Relaxed point defects in ZnMoO4 (P2/c)

Each is one defect in a periodic cell, named by the atoms that it adds and removes. Nearby atoms may have rearranged, and its site needn't be the most stable one. Unless it was free, the lattice is the bulk crystal's, which may come from another functional.

Mn in place of one Zn atom (MnMo16O64Zn15, atomic moments summing to 4.8 μB), loosely relaxed in r2SCAN:
96
Lattice="9.3536 -5.7418 -0.0013 -9.3536 -5.7418 0.0013 0.0201 -5.7418 -9.7385" pbc="T T T"
O 1.34 -14.968 -9.453
O -3.336 -14.955 -9.44
O -3.334 -9.212 -9.444
O 1.34 -9.214 -9.448
O -3.514 -12.182 -9.276
O 1.167 -12.197 -9.277
O 5.843 -12.188 -9.267
O 1.162 -6.446 -9.282
Mn 0.018 -16.209 -8.522
Mo -2.33 -13.265 -8.525
Mo 2.365 -13.265 -8.52
Zn -4.661 -10.404 -8.526
Zn 0.018 -10.4 -8.522
Zn 4.698 -10.404 -8.519
Mo -2.319 -7.529 -8.521
Mo 2.355 -7.53 -8.524
O -5.806 -12.188 -7.777
O -1.131 -12.197 -7.768
O 3.55 -12.183 -7.769
O -1.125 -6.446 -7.762
O -1.303 -14.967 -7.591
O -5.981 -9.214 -7.603
O -1.303 -9.213 -7.596
O 3.371 -9.212 -7.6
O 1.34 -13.75 -7.011
O -3.339 -8.006 -7.005
O 1.334 -8.003 -7.014
O 6.011 -8.007 -7.011
O -3.516 -10.776 -6.846
O 1.16 -10.774 -6.847
O 5.837 -10.772 -6.837
O 1.17 -5.04 -6.828
Zn 0.01 -12.557 -6.091
Mo -6.994 -9.696 -6.08
Mo -2.329 -9.699 -6.085
Mo 2.352 -9.701 -6.087
Mo 7.032 -9.697 -6.082
Zn -4.658 -6.815 -6.085
Zn 0.009 -6.831 -6.067
Zn 4.683 -6.818 -6.094
O -5.803 -10.783 -5.34
O -1.134 -10.778 -5.337
O 3.542 -10.78 -5.337
O -1.131 -5.036 -5.323
O -5.979 -8.008 -5.162
O -1.311 -8.011 -5.158
O 3.368 -8.011 -5.166
O 8.041 -8.007 -5.167
O -8.021 -9.216 -4.574
O -3.347 -9.219 -4.575
O 1.329 -9.216 -4.582
O 6.009 -9.215 -4.567
O 1.157 -12.191 -4.414
O 1.159 -6.451 -4.403
O -3.52 -6.445 -4.403
O 5.829 -6.445 -4.409
Zn -4.668 -10.414 -3.653
Zn 0.005 -10.403 -3.657
Zn 4.685 -10.4 -3.653
Mo -7.005 -7.524 -3.657
Mo 2.353 -7.527 -3.651
Mo 7.016 -7.527 -3.656
Mo -2.332 -7.523 -3.648
Zn 0.011 -4.661 -3.648
O -1.143 -12.193 -2.903
O -5.817 -6.446 -2.902
O -1.14 -6.449 -2.893
O 3.542 -6.446 -2.899
O -5.99 -9.22 -2.729
O -1.316 -9.215 -2.73
O 3.361 -9.215 -2.739
O -1.312 -3.474 -2.723
O -3.358 -8.007 -2.142
O 1.328 -8.007 -2.14
O 6.002 -8.01 -2.141
O 1.328 -2.27 -2.148
O 1.147 -10.778 -1.983
O -3.525 -5.037 -1.968
O 1.151 -5.036 -1.969
O 5.819 -5.04 -1.966
Mo -2.343 -9.695 -1.224
Mo 2.338 -9.698 -1.225
Zn -4.68 -6.815 -1.22
Zn 0.006 -6.814 -1.215
Zn 4.685 -6.818 -1.213
Mo -2.335 -3.958 -1.218
Mo 2.346 -3.958 -1.22
Zn 0.007 -1.089 -1.239
O -1.154 -10.781 -0.477
O -5.821 -5.032 -0.469
O -1.144 -5.032 -0.458
O 3.533 -5.036 -0.46
O -1.323 -8.008 -0.295
O 3.359 -8.009 -0.296
O -1.318 -2.26 -0.292
O 3.355 -2.266 -0.301

Mn in place of one Zn atom (MnMo16O64Zn15, charge +2, atomic moments summing to 2.9 μB), loosely relaxed in r2SCAN:
96
Lattice="9.3536 -5.7418 -0.0013 -9.3536 -5.7418 0.0013 0.0201 -5.7418 -9.7385" pbc="T T T"
O -3.325 -14.948 -9.461
O -3.344 -9.181 -9.444
O 1.345 -9.171 -9.442
O 1.197 -15.068 -9.333
O -3.498 -12.183 -9.266
O 1.147 -12.19 -9.272
O 5.836 -12.208 -9.293
O 1.12 -6.328 -9.22
Mo -2.273 -13.25 -8.574
Mn 0.019 -16.253 -8.522
Mo 2.309 -13.25 -8.47
Zn -4.652 -10.388 -8.514
Zn 0.019 -10.358 -8.522
Zn 4.688 -10.388 -8.53
Mo -2.305 -7.502 -8.527
Mo 2.341 -7.501 -8.518
O -5.8 -12.208 -7.752
O -1.11 -12.189 -7.773
O 3.535 -12.183 -7.779
O -1.084 -6.33 -7.824
O -1.162 -15.067 -7.711
O -5.993 -9.206 -7.582
O -1.308 -9.172 -7.603
O 3.38 -9.181 -7.601
O 1.322 -13.704 -6.969
O 6.124 -8.068 -7.03
O -3.313 -7.969 -7.006
O 1.326 -7.975 -7.021
O 1.092 -4.943 -6.959
O -3.514 -10.779 -6.852
O 5.868 -10.783 -6.877
O 1.169 -10.739 -6.849
Zn -0.013 -12.517 -6.064
Mo -6.998 -9.678 -6.075
Mo -2.331 -9.703 -6.089
Mo 2.379 -9.694 -6.089
Mo 7.015 -9.711 -6.077
Zn 4.732 -6.868 -6.108
Zn -4.681 -6.84 -6.09
Zn -0.013 -6.819 -6.086
O 3.555 -10.797 -5.355
O -1.119 -5.047 -5.366
O -5.852 -10.798 -5.348
O -1.129 -10.773 -5.342
O -6.003 -8.043 -5.178
O -1.307 -8.012 -5.158
O 3.373 -8.013 -5.167
O 8.051 -8.025 -5.155
O 6.011 -9.284 -4.596
O -8.028 -9.222 -4.574
O -3.351 -9.241 -4.582
O 1.35 -9.213 -4.569
O 1.163 -12.176 -4.392
O -3.53 -6.473 -4.405
O 5.835 -6.493 -4.423
O 1.168 -6.422 -4.43
Zn -4.668 -10.457 -3.652
Zn 4.687 -10.484 -3.654
Zn 0.024 -10.396 -3.652
Mo -2.318 -7.532 -3.657
Mo 2.318 -7.528 -3.671
Zn -0.008 -4.655 -3.653
Mo -7.018 -7.532 -3.647
Mo 7.051 -7.529 -3.637
O -1.152 -12.165 -2.877
O -5.807 -6.473 -2.899
O 3.535 -6.495 -2.884
O -1.146 -6.436 -2.913
O 3.361 -9.287 -2.711
O -5.986 -9.241 -2.723
O -1.309 -9.223 -2.73
O -1.333 -3.472 -2.737
O 1.319 -8.026 -2.152
O -3.335 -8.043 -2.126
O 5.996 -8.014 -2.141
O 1.324 -2.27 -2.148
O 5.868 -5.056 -1.957
O 1.145 -5.031 -1.963
O 1.135 -10.788 -1.94
O -3.539 -5.056 -1.949
Mo -2.34 -9.678 -1.229
Mo 2.357 -9.711 -1.231
Zn 4.637 -6.868 -1.199
Zn -4.656 -6.84 -1.214
Zn 0.029 -6.776 -1.241
Mo -2.361 -3.953 -1.217
Mo 2.348 -3.961 -1.217
Zn 0.029 -1.075 -1.222
O -1.152 -4.998 -0.456
O 3.531 -5.037 -0.454
O -5.852 -5.04 -0.426
O -1.076 -10.684 -0.347
O 3.245 -8.069 -0.277
O -1.306 -7.963 -0.337
O -1.309 -2.233 -0.286
O 3.329 -2.227 -0.3

Mn in place of one Zn atom (MnMo16O64Zn15, charge +4, atomic moments summing to 1.1 μB), loosely relaxed in r2SCAN:
96
Lattice="9.3536 -5.7418 -0.0013 -9.3536 -5.7418 0.0013 0.0201 -5.7418 -9.7385" pbc="T T T"
O -3.252 -14.943 -9.42
O -3.359 -9.175 -9.436
O 1.36 -9.178 -9.449
O 1.117 -15.223 -9.274
O 1.154 -12.204 -9.263
O 5.837 -12.203 -9.291
O -3.52 -12.137 -9.286
O 1.1 -6.358 -9.217
Mo -2.305 -13.202 -8.613
Mn 0.018 -16.253 -8.522
Zn -4.678 -10.368 -8.508
Zn 4.715 -10.369 -8.537
Zn 0.019 -10.323 -8.522
Mo -2.311 -7.505 -8.532
Mo 2.346 -7.505 -8.513
Mo 2.342 -13.201 -8.43
O -1.082 -15.222 -7.77
O -5.801 -12.202 -7.754
O -1.117 -12.205 -7.781
O 3.557 -12.135 -7.758
O -1.063 -6.359 -7.828
O -6.065 -9.201 -7.622
O -1.324 -9.179 -7.595
O 3.396 -9.175 -7.609
O 1.291 -13.692 -6.981
O 6.184 -8.082 -7.039
O -3.325 -7.975 -7.002
O 1.333 -7.985 -7.024
O 1.075 -4.958 -6.981
O 1.173 -10.734 -6.857
O 5.895 -10.747 -6.885
O -3.533 -10.788 -6.849
Zn -0.034 -12.493 -6.061
Mo -2.34 -9.712 -6.089
Mo 2.388 -9.694 -6.101
Zn -4.671 -6.857 -6.071
Zn -0.016 -6.827 -6.103
Zn 4.739 -6.835 -6.114
Mo -7.032 -9.67 -6.049
Mo 6.943 -9.67 -5.974
O -5.867 -10.778 -5.361
O 3.561 -10.808 -5.372
O -1.126 -5.005 -5.369
O -1.132 -10.777 -5.344
O -6.03 -8.055 -5.2
O -1.299 -8.013 -5.157
O 3.378 -7.99 -5.189
O 8.016 -8.023 -5.147
O -8.066 -9.225 -4.578
O -3.343 -9.243 -4.567
O 1.371 -9.202 -4.569
O 5.945 -9.327 -4.539
O 1.163 -6.388 -4.451
O 1.156 -12.183 -4.391
O -3.521 -6.484 -4.408
O 5.835 -6.499 -4.411
Zn 4.686 -10.608 -3.654
Zn -4.669 -10.45 -3.652
Zn 0.049 -10.405 -3.675
Mo -2.302 -7.541 -3.664
Mo 2.314 -7.498 -3.72
Mo -7.035 -7.541 -3.641
Mo 7.056 -7.498 -3.588
Zn -0.033 -4.664 -3.631
O -1.147 -12.13 -2.854
O -5.815 -6.484 -2.897
O 3.536 -6.499 -2.898
O -1.139 -6.442 -2.915
O 3.425 -9.328 -2.769
O -5.995 -9.242 -2.737
O -1.272 -9.225 -2.726
O -1.354 -3.461 -2.737
O 1.355 -8.022 -2.16
O -3.307 -8.056 -2.104
O 5.991 -7.991 -2.119
O 1.315 -2.271 -2.149
O 1.148 -5.035 -1.961
O 1.143 -10.746 -1.936
O -3.544 -5.066 -1.933
O 5.883 -5.037 -1.944
Mo -2.305 -9.671 -1.255
Mo 2.428 -9.67 -1.333
Zn -4.666 -6.857 -1.234
Zn 0.05 -6.751 -1.244
Zn 4.631 -6.834 -1.195
Mo -2.371 -3.953 -1.204
Mo 2.355 -3.97 -1.216
Zn 0.032 -1.085 -1.202
O 3.549 -5.045 -0.457
O -5.878 -5.005 -0.42
O -1.157 -4.993 -0.447
O -1.06 -10.7 -0.325
O 3.185 -8.082 -0.268
O -1.275 -7.951 -0.325
O -1.317 -2.243 -0.282
O 3.341 -2.233 -0.304

Mn in place of one Zn atom (MnMo16O64Zn15, charge +2, atomic moments summing to 2.9 μB), loosely relaxed in HSE06:
96
Lattice="9.3536 -5.7418 -0.0013 -9.3536 -5.7418 0.0013 0.0201 -5.7418 -9.7385" pbc="T T T"
O -3.31 -14.943 -9.474
O -3.33 -9.172 -9.451
O 1.357 -9.165 -9.452
O 1.202 -15.072 -9.333
O 1.157 -12.203 -9.254
O 5.851 -12.222 -9.276
O -3.484 -12.199 -9.248
O 1.125 -6.334 -9.206
Mo -2.268 -13.254 -8.575
Mn 0.019 -16.245 -8.522
Mo 2.303 -13.254 -8.468
Zn -4.649 -10.374 -8.514
Zn 4.687 -10.375 -8.531
Zn 0.019 -10.341 -8.522
Mo -2.301 -7.5 -8.527
Mo 2.337 -7.499 -8.517
O -5.815 -12.223 -7.769
O -1.12 -12.203 -7.791
O 3.52 -12.199 -7.797
O -1.09 -6.335 -7.838
O -1.166 -15.072 -7.71
O -6.007 -9.202 -7.569
O -1.32 -9.166 -7.591
O 3.368 -9.173 -7.594
O 1.335 -13.704 -6.976
O 6.144 -8.078 -7.042
O -3.298 -7.969 -7.021
O 1.339 -7.978 -7.033
O 1.093 -4.928 -6.956
O 5.883 -10.767 -6.861
O -3.501 -10.763 -6.836
O 1.183 -10.721 -6.833
Zn -0.015 -12.526 -6.063
Mo -7.004 -9.679 -6.077
Mo -2.33 -9.697 -6.088
Mo 2.38 -9.687 -6.089
Mo 7.015 -9.708 -6.073
Zn -4.682 -6.854 -6.09
Zn 4.739 -6.886 -6.11
Zn -0.01 -6.828 -6.084
O -5.871 -10.782 -5.368
O -1.142 -10.758 -5.361
O 3.543 -10.782 -5.373
O -1.132 -5.03 -5.379
O -6.019 -8.05 -5.172
O 3.363 -8.016 -5.158
O -1.318 -8.015 -5.149
O 8.04 -8.029 -5.145
O 6.023 -9.285 -4.607
O -8.017 -9.22 -4.585
O -3.339 -9.236 -4.592
O 1.363 -9.21 -4.579
O 1.179 -12.195 -4.378
O -3.517 -6.492 -4.389
O 5.846 -6.507 -4.406
O 1.181 -6.44 -4.411
Zn 4.687 -10.477 -3.654
Zn -4.668 -10.443 -3.652
Zn 0.024 -10.387 -3.656
Mo -2.318 -7.54 -3.658
Mo 2.319 -7.534 -3.67
Mo -7.02 -7.54 -3.646
Mo 7.049 -7.533 -3.637
Zn -0.006 -4.646 -3.649
O -1.164 -12.183 -2.896
O -5.819 -6.493 -2.916
O -1.161 -6.454 -2.928
O 3.523 -6.509 -2.902
O 3.349 -9.287 -2.7
O -5.998 -9.236 -2.712
O -1.319 -9.221 -2.719
O -1.346 -3.469 -2.727
O 1.33 -8.029 -2.163
O 1.334 -2.273 -2.157
O -3.319 -8.05 -2.132
O 6.006 -8.017 -2.15
O 1.148 -10.771 -1.926
O -3.527 -5.041 -1.931
O 1.158 -5.016 -1.944
O 5.886 -5.041 -1.937
Mo -2.333 -9.679 -1.227
Mo 2.357 -9.708 -1.235
Zn -4.655 -6.854 -1.214
Zn 4.631 -6.885 -1.198
Zn 0.03 -6.785 -1.242
Mo 2.347 -3.955 -1.218
Mo -2.362 -3.946 -1.217
Zn 0.025 -1.085 -1.223
O -1.167 -4.98 -0.471
O 3.517 -5.021 -0.47
O -1.077 -10.669 -0.35
O -5.866 -5.025 -0.443
O 3.224 -8.078 -0.265
O -1.319 -7.963 -0.329
O -1.324 -2.236 -0.273
O 3.314 -2.227 -0.285

Mn in place of one Zn atom (MnMo16O64Zn15, charge +1, atomic moments summing to 3.9 μB), loosely relaxed in HSE06:
96
Lattice="9.3536 -5.7418 -0.0013 -9.3536 -5.7418 0.0013 0.0201 -5.7418 -9.7385" pbc="T T T"
O -3.328 -14.941 -9.461
O -3.325 -9.198 -9.453
O 1.359 -9.204 -9.463
O 1.331 -14.994 -9.432
O 1.173 -12.193 -9.273
O 5.86 -12.208 -9.263
O 1.16 -6.437 -9.251
O -3.495 -12.198 -9.247
Mn 0.018 -16.207 -8.522
Mo -2.304 -13.254 -8.52
Mo 2.339 -13.255 -8.524
Zn -4.651 -10.392 -8.521
Zn 0.019 -10.372 -8.522
Zn 4.689 -10.392 -8.523
Mo -2.319 -7.528 -8.521
Mo 2.354 -7.528 -8.522
O -5.824 -12.209 -7.781
O -1.136 -12.194 -7.772
O 3.531 -12.198 -7.798
O -1.124 -6.439 -7.793
O -1.293 -14.995 -7.612
O -5.989 -9.2 -7.582
O -1.322 -9.205 -7.581
O 3.362 -9.199 -7.591
O 1.344 -13.718 -7.027
O -3.322 -8.003 -7.015
O 1.344 -7.997 -7.027
O 6.054 -8.029 -7.018
O 1.096 -4.92 -6.965
O -3.511 -10.765 -6.823
O 5.852 -10.767 -6.831
O 1.176 -10.745 -6.829
Zn 0.005 -12.55 -6.076
Mo -7.004 -9.668 -6.1
Mo -2.331 -9.705 -6.082
Mo 2.36 -9.693 -6.085
Mo 7.019 -9.704 -6.084
Zn 4.701 -6.858 -6.097
Zn -4.674 -6.835 -6.093
Zn -0.003 -6.849 -6.077
O -5.875 -10.775 -5.379
O 3.531 -10.773 -5.356
O -1.147 -5.031 -5.357
O -1.147 -10.765 -5.344
O -6.015 -8.041 -5.184
O 3.356 -8.016 -5.154
O -1.327 -8.023 -5.143
O 8.035 -8.015 -5.146
O -8.019 -9.218 -4.605
O -3.34 -9.232 -4.576
O 1.347 -9.211 -4.584
O 6.023 -9.229 -4.589
O 1.178 -12.208 -4.387
O -3.516 -6.487 -4.381
O 1.175 -6.454 -4.415
O 5.842 -6.472 -4.392
Zn -4.668 -10.435 -3.652
Zn 4.685 -10.407 -3.653
Mo -7.01 -7.541 -3.653
Mo -2.328 -7.542 -3.651
Mo 2.336 -7.528 -3.658
Zn 0.001 -4.654 -3.658
Zn 0.017 -10.395 -3.649
Mo 7.033 -7.527 -3.649
O -1.158 -12.196 -2.892
O -5.82 -6.488 -2.924
O -1.161 -6.466 -2.92
O 3.529 -6.472 -2.917
O -5.997 -9.232 -2.728
O -1.318 -9.218 -2.699
O 3.348 -9.229 -2.718
O -1.329 -3.47 -2.721
O 1.335 -8.014 -2.161
O 6.014 -8.016 -2.154
O 1.342 -2.28 -2.163
O -3.323 -8.04 -2.12
O 1.163 -5.023 -1.961
O 1.163 -10.772 -1.948
O -3.514 -5.03 -1.949
O 5.891 -5.033 -1.925
Mo -2.332 -9.667 -1.205
Mo 2.352 -9.705 -1.224
Zn 4.669 -6.858 -1.211
Zn -4.665 -6.835 -1.211
Zn 0.011 -6.807 -1.23
Mo -2.342 -3.951 -1.22
Mo 2.347 -3.962 -1.224
Zn 0.019 -1.107 -1.229
O -5.836 -5.026 -0.473
O -1.16 -5.003 -0.476
O 3.527 -5.023 -0.482
O -1.08 -10.661 -0.341
O -1.328 -7.976 -0.28
O 3.316 -8.029 -0.29
O -1.329 -2.256 -0.279
O 3.337 -2.261 -0.291

Mn in place of one Zn atom (MnMo16O64Zn15, atomic moments summing to 4.8 μB), loosely relaxed in HSE06:
96
Lattice="9.3536 -5.7418 -0.0013 -9.3536 -5.7418 0.0013 0.0201 -5.7418 -9.7385" pbc="T T T"
O 1.372 -14.942 -9.479
O -3.321 -9.214 -9.455
O 1.354 -9.217 -9.458
O -3.326 -14.955 -9.45
O -3.502 -12.199 -9.262
O 1.183 -12.21 -9.262
O 5.859 -12.205 -9.256
O 1.181 -6.477 -9.274
Mn 0.019 -16.186 -8.522
Mo -2.334 -13.269 -8.518
Mo 2.37 -13.269 -8.527
Zn -4.659 -10.392 -8.526
Zn 0.019 -10.391 -8.522
Zn 4.697 -10.392 -8.518
Mo -2.325 -7.541 -8.521
Mo 2.36 -7.541 -8.523
O -5.822 -12.206 -7.79
O -1.147 -12.21 -7.783
O 3.539 -12.2 -7.783
O -1.144 -6.477 -7.771
O -1.336 -14.942 -7.565
O -5.991 -9.214 -7.593
O -1.317 -9.217 -7.586
O 3.358 -9.214 -7.589
O 1.35 -13.76 -7.03
O -3.333 -8.015 -7.019
O 1.345 -8.011 -7.025
O 6.007 -8.002 -7.02
O -3.502 -10.76 -6.828
O 1.173 -10.762 -6.829
O 5.846 -10.757 -6.82
O 1.201 -5.038 -6.787
Zn 0.012 -12.578 -6.092
Mo -6.987 -9.689 -6.077
Mo -2.327 -9.696 -6.085
Mo 2.349 -9.695 -6.087
Mo 7.024 -9.69 -6.078
Zn -4.658 -6.827 -6.085
Zn 0.012 -6.848 -6.068
Zn 4.681 -6.825 -6.088
O -5.807 -10.759 -5.347
O -1.148 -10.764 -5.349
O 3.525 -10.762 -5.35
O -1.149 -5.019 -5.341
O -5.991 -8.006 -5.151
O 3.353 -8.01 -5.158
O 8.029 -8.01 -5.154
O -1.324 -8.014 -5.149
O -8.005 -9.213 -4.582
O -3.335 -9.213 -4.587
O 1.339 -9.213 -4.591
O 6.014 -9.205 -4.576
O 1.171 -12.208 -4.398
O -3.506 -6.459 -4.39
O 1.169 -6.466 -4.386
O 5.844 -6.457 -4.391
Zn -4.668 -10.392 -3.652
Zn 0.007 -10.389 -3.654
Zn 4.685 -10.388 -3.654
Mo -7.005 -7.529 -3.654
Mo -2.333 -7.529 -3.65
Mo 2.353 -7.53 -3.652
Mo 7.016 -7.53 -3.656
Zn 0.01 -4.648 -3.652
O -1.152 -12.208 -2.921
O -5.83 -6.46 -2.915
O -1.154 -6.466 -2.909
O 3.526 -6.457 -2.917
O -6.002 -9.214 -2.717
O -1.331 -9.212 -2.721
O 3.356 -9.205 -2.731
O -1.323 -3.472 -2.715
O -3.347 -8.005 -2.154
O 1.341 -8.009 -2.153
O 6.016 -8.009 -2.15
O 1.34 -2.272 -2.157
O 1.165 -10.76 -1.964
O -3.51 -5.019 -1.955
O 1.163 -5.022 -1.956
O 5.823 -5.016 -1.958
Mo -2.349 -9.688 -1.227
Mo 2.347 -9.69 -1.229
Zn -4.68 -6.827 -1.219
Zn 0.003 -6.836 -1.213
Zn 4.687 -6.824 -1.219
Mo -2.331 -3.953 -1.219
Mo 2.345 -3.955 -1.22
Zn 0.003 -1.106 -1.239
O -1.184 -10.78 -0.518
O -5.83 -5.016 -0.485
O -1.157 -5.021 -0.476
O 3.519 -5.02 -0.477
O -1.334 -8.018 -0.277
O 3.362 -8.003 -0.287
O -1.329 -2.269 -0.281
O 3.349 -2.274 -0.287

Mn in place of one Zn atom (MnMo16O64Zn15, charge -1, atomic moments summing to 3.9 μB), loosely relaxed in HSE06:
96
Lattice="9.3536 -5.7418 -0.0013 -9.3536 -5.7418 0.0013 0.0201 -5.7418 -9.7385" pbc="T T T"
O 1.363 -14.951 -9.478
O -3.296 -14.949 -9.456
O -3.338 -9.199 -9.439
O 1.332 -9.196 -9.43
O -3.494 -12.203 -9.268
O 5.879 -12.196 -9.254
O 1.168 -6.464 -9.279
O 1.191 -12.203 -9.218
Zn 4.657 -10.383 -8.583
Mn 0.022 -16.188 -8.523
Mo -2.316 -13.269 -8.526
Mo 2.379 -13.281 -8.526
Zn -4.662 -10.409 -8.524
Zn 0.036 -10.379 -8.522
Mo 2.34 -7.558 -8.534
Mo -2.328 -7.535 -8.516
O -5.832 -12.223 -7.789
O -1.143 -12.208 -7.773
O 3.549 -12.216 -7.773
O -1.14 -6.472 -7.766
O -1.321 -14.943 -7.569
O -5.99 -9.229 -7.596
O -1.315 -9.22 -7.58
O 3.358 -9.22 -7.577
O 1.348 -13.781 -7.028
O -3.334 -8.013 -7.017
O 1.341 -8.021 -7.014
O 6.018 -7.995 -7.028
O -3.499 -10.764 -6.832
O 1.169 -10.773 -6.815
O 5.846 -10.739 -6.836
O 1.194 -5.051 -6.792
Zn 0.026 -12.6 -6.083
Mo -6.994 -9.698 -6.081
Mo -2.324 -9.701 -6.086
Mo 2.35 -9.701 -6.087
Mo 7.024 -9.686 -6.077
Zn -4.657 -6.82 -6.088
Zn 0.015 -6.844 -6.072
Zn 4.671 -6.834 -6.097
O -5.8 -10.76 -5.353
O -1.152 -10.766 -5.341
O 3.528 -10.766 -5.344
O -1.154 -4.999 -5.324
O -5.988 -8.011 -5.163
O -1.322 -8.01 -5.158
O 3.35 -8.02 -5.16
O 8.017 -8.005 -5.15
O -8.008 -9.217 -4.598
O -3.331 -9.211 -4.591
O 1.336 -9.222 -4.587
O 6.004 -9.204 -4.576
O 1.178 -12.227 -4.397
O -3.508 -6.456 -4.401
O 1.153 -6.475 -4.392
O 5.843 -6.457 -4.402
Zn -4.683 -10.366 -3.652
Zn 0.011 -10.406 -3.655
Zn 4.682 -10.403 -3.651
Mo -2.33 -7.524 -3.657
Mo 2.339 -7.535 -3.656
Mo -6.986 -7.546 -3.644
Mo 7.001 -7.523 -3.644
Zn 0.047 -4.639 -3.588
O 3.516 -6.453 -2.96
O -1.155 -12.206 -2.919
O -1.171 -6.46 -2.916
O -5.821 -6.446 -2.909
O -5.981 -9.185 -2.744
O -1.31 -9.195 -2.732
O 3.361 -9.211 -2.726
O -1.348 -3.461 -2.707
O -3.337 -7.998 -2.154
O 1.345 -8.028 -2.153
O 1.323 -2.286 -2.18
O 5.989 -7.973 -2.139
O 1.171 -10.766 -1.97
O -3.525 -5.005 -1.951
O 5.862 -4.987 -1.991
O 1.09 -5.09 -1.911
Mo -2.324 -9.675 -1.233
Mo 2.348 -9.697 -1.229
Zn -4.685 -6.841 -1.218
Zn 0.053 -6.778 -1.222
Zn 4.633 -6.757 -1.213
Mo -2.35 -3.938 -1.209
Mo 2.342 -3.945 -1.222
Zn 0.002 -1.123 -1.234
O -1.164 -10.776 -0.522
O 3.592 -5.088 -0.521
O -5.831 -5.024 -0.479
O -1.197 -5.003 -0.451
O -1.303 -7.992 -0.286
O 3.358 -8.021 -0.285
O -1.337 -2.268 -0.281
O 3.364 -2.29 -0.261

Mn in place of one Zn atom (MnMo16O64Zn15, charge +5, atomic moments summing to 3.7 μB), loosely relaxed in HSE06:
96
Lattice="9.3536 -5.7418 -0.0013 -9.3536 -5.7418 0.0013 0.0201 -5.7418 -9.7385" pbc="T T T"
O -3.251 -14.925 -9.41
O -3.228 -9.163 -9.383
O 1.279 -9.245 -9.391
O 1.234 -15.118 -9.341
O 1.158 -12.227 -9.274
O 5.836 -12.173 -9.291
O -3.526 -12.143 -9.253
O 1.144 -6.351 -9.224
Mn 0.124 -16.329 -8.574
Mo -2.329 -13.217 -8.622
Mo -2.309 -7.447 -8.585
Mo 2.3 -13.278 -8.46
Zn 0.018 -10.607 -8.527
Zn -4.639 -10.31 -8.541
Zn 4.688 -10.337 -8.516
Mo 2.377 -7.476 -8.448
O -1.056 -15.115 -7.789
O -1.144 -12.233 -7.779
O 3.505 -12.22 -7.79
O -1.072 -6.353 -7.849
O -5.782 -12.202 -7.74
O -1.242 -9.24 -7.662
O 3.271 -9.177 -7.668
O -6.002 -9.197 -7.564
O 1.271 -13.742 -7.009
O 6.172 -8.095 -7.038
O -3.221 -7.984 -7.033
O 1.312 -7.946 -7.023
O 1.123 -4.964 -6.978
O -3.469 -10.712 -6.858
O 5.894 -10.722 -6.882
O 1.154 -10.748 -6.804
Zn -0.054 -12.536 -6.051
Mo -6.992 -9.684 -6.084
Mo 2.329 -9.69 -6.073
Zn -4.663 -6.878 -6.119
Zn 4.756 -6.915 -6.085
Zn -0.048 -6.769 -6.061
Mo -2.423 -9.66 -5.955
Mo 6.913 -9.663 -5.942
O -5.865 -10.784 -5.379
O 3.524 -10.764 -5.407
O -1.16 -4.977 -5.369
O -1.173 -10.714 -5.348
O -6.04 -8.025 -5.21
O 3.35 -8.013 -5.176
O -1.359 -8.008 -5.146
O 7.986 -8.032 -5.134
O -8.007 -9.205 -4.588
O 1.347 -9.199 -4.578
O -3.414 -9.271 -4.526
O 5.93 -9.336 -4.528
O 1.153 -12.172 -4.388
O -3.532 -6.498 -4.391
O 5.846 -6.507 -4.403
O 1.183 -6.422 -4.406
Mo -7.051 -7.53 -3.703
Mo 2.319 -7.525 -3.687
Zn -0.002 -4.62 -3.662
Zn -4.66 -10.61 -3.637
Zn 4.614 -10.576 -3.618
Zn 0.022 -10.349 -3.639
Mo -2.321 -7.499 -3.613
Mo 7.058 -7.5 -3.577
O -1.161 -12.127 -2.897
O -5.833 -6.522 -2.932
O 3.529 -6.504 -2.889
O -1.164 -6.401 -2.933
O -5.925 -9.28 -2.773
O 3.365 -9.288 -2.711
O -1.323 -9.181 -2.716
O -1.336 -3.433 -2.736
O 1.345 -8.036 -2.182
O 1.365 -2.296 -2.16
O -3.318 -8.011 -2.103
O 6.026 -7.975 -2.115
O 1.19 -4.987 -1.961
O 1.167 -10.779 -1.946
O -3.513 -4.996 -1.911
O 5.906 -5.005 -1.896
Mo 2.442 -3.938 -1.351
Mo 2.391 -9.726 -1.258
Zn 0.067 -6.806 -1.272
Mo -2.296 -9.656 -1.218
Zn -4.705 -6.861 -1.211
Zn 4.59 -6.926 -1.182
Mo -2.317 -3.939 -1.225
Zn 0.069 -1.053 -1.25
O -5.842 -5.05 -0.453
O -1.144 -5.002 -0.508
O -1.043 -10.668 -0.365
O 3.491 -4.981 -0.436
O 3.227 -8.104 -0.26
O -1.333 -7.912 -0.337
O 3.248 -2.263 -0.271
O -1.291 -2.197 -0.294
